Relaxed crystal structures

GaAsSe (Pnma), relaxed in r2SCAN+rVV10:
{"group": "Pnma", "cell": {"a": 7.077, "b": 3.73, "c": 11.198}, "sites": [["Ga", "4c", 0.1563, 0.25, 0.0666], ["As", "4c", -0.0022, 0.25, 0.4245], ["Se", "4c", 0.0305, 0.25, 0.8558]]}

InAsS (Pnma), relaxed in r2SCAN+rVV10:
{"group": "Pnma", "cell": {"a": 7.342, "b": 3.815, "c": 10.57}, "sites": [["In", "4c", 0.1544, 0.25, 0.0936], ["As", "4c", 0.0079, 0.25, 0.4208], ["S", "4c", 0.051, 0.25, 0.8531]]}

InSbSe (Pnma), relaxed in r2SCAN+rVV10:
{"group": "Pnma", "cell": {"a": 7.718, "b": 4.118, "c": 11.465}, "sites": [["In", "4c", 0.1493, 0.25, 0.0858], ["Sb", "4c", 0.0112, 0.25, 0.4125], ["Se", "4c", 0.0486, 0.25, 0.8557]]}

GaSbTe (Pnma), relaxed in r2SCAN+rVV10:
{"group": "Pnma", "cell": {"a": 7.536, "b": 4.134, "c": 12.036}, "sites": [["Ga", "4c", 0.1547, 0.25, 0.0678], ["Sb", "4c", 0.0024, 0.25, 0.4172], ["Te", "4c", 0.0348, 0.25, 0.8542]]}
